Relaxed structures: Ir(001) on KBr(110) (rock salt structure)

The metal film is strained to fit the substrate, and the learned potential PET-MAD placed it. DFT then relaxed the substrate's upper half and the film's two nearest planes, with the rest of the film rigid.

The substrate's slab alone (12 Br and 12 K atoms), relaxed in r2SCAN+rVV10:
24
Lattice="4.6221 6.5366 0 -9.2442 6.5366 0 0 0 26.4658" pbc="T T F"
Br -4.617 3.266 5.5
Br 0.005 3.266 5.5
K -4.625 6.532 5.529
K -0.003 6.532 5.529
K 4.619 6.532 5.529
Br -4.617 9.803 5.5
K -2.311 3.268 7.754
K 2.311 3.268 7.754
Br -6.933 6.537 7.754
Br -2.311 6.537 7.754
Br 2.311 6.537 7.754
K -2.311 9.805 7.754
Br -4.626 3.273 10.118
Br 0.003 3.272 10.113
K -9.239 6.535 10.143
K 0.01 6.54 10.148
Br -4.623 9.799 10.117
K -4.623 6.534 10.154
K -2.311 3.28 12.312
K 2.311 3.288 12.313
Br 2.278 6.55 12.347
K -2.313 9.79 12.317
Br -6.939 6.513 12.394
Br -2.296 6.528 12.383

The substrate's slab alone (12 Br and 12 K atoms), relaxed in r2SCAN+rVV10:
24
Lattice="4.6221 6.5366 0 -9.2442 6.5366 0 0 0 26.4658" pbc="T T F"
Br -4.617 3.266 5.5
Br 0.005 3.266 5.5
K -4.625 6.532 5.529
K -0.003 6.532 5.529
K 4.619 6.532 5.529
Br -4.617 9.803 5.5
K -2.311 3.268 7.754
K 2.311 3.268 7.754
Br -6.933 6.537 7.754
Br -2.311 6.537 7.754
Br 2.311 6.537 7.754
K -2.311 9.805 7.754
K 0 0 10.065
Br -4.622 3.268 10.065
Br 0 3.268 10.065
K -4.622 6.537 10.065
K 0 6.537 10.065
Br -4.622 9.805 10.065
K -2.313 3.263 12.29
Br -6.935 6.531 12.313
Br -2.313 6.531 12.313
Br 2.309 6.531 12.313
K -6.935 9.8 12.29
K -2.313 9.8 12.29

The strained film alone (48 Ir atoms), relaxed in r2SCAN+rVV10:
48
Lattice="4.6221 6.5366 0 -9.2442 6.5366 0 0 0 26.4658" pbc="T T F"
Ir -1.506 1.464 14.698
Ir 1.191 2.009 14.698
Ir -4.587 3.643 14.698
Ir -1.891 4.188 14.698
Ir 0.805 4.732 14.698
Ir 3.502 5.277 14.698
Ir -7.668 5.822 14.698
Ir -4.972 6.366 14.698
Ir -2.276 6.911 14.698
Ir 0.42 7.456 14.698
Ir -5.357 9.09 14.698
Ir -2.661 9.635 14.698
Ir 0.036 0.374 16.496
Ir -3.045 2.553 16.496
Ir -0.349 3.098 16.496
Ir 2.347 3.643 16.496
Ir -6.127 4.732 16.496
Ir -3.431 5.277 16.496
Ir -0.735 5.822 16.496
Ir 1.962 6.366 16.496
Ir -6.512 7.456 16.496
Ir -3.816 8.001 16.496
Ir -1.12 8.545 16.496
Ir -4.201 10.724 16.496
Ir -1.504 1.465 18.415
Ir 1.192 2.01 18.415
Ir -4.585 3.644 18.415
Ir -1.889 4.189 18.415
Ir 0.807 4.734 18.415
Ir 3.503 5.278 18.415
Ir -7.667 5.823 18.415
Ir -4.971 6.368 18.415
Ir -2.274 6.912 18.415
Ir 0.422 7.457 18.415
Ir -5.356 9.091 18.415
Ir -2.66 9.636 18.415
Ir 0.037 0.376 20.332
Ir -3.045 2.555 20.332
Ir -0.349 3.099 20.332
Ir 2.348 3.644 20.332
Ir -6.126 4.734 20.332
Ir -3.43 5.278 20.332
Ir -0.734 5.823 20.332
Ir 1.962 6.368 20.332
Ir -6.511 7.457 20.332
Ir -3.815 8.002 20.332
Ir -1.119 8.547 20.332
Ir -4.2 10.726 20.332
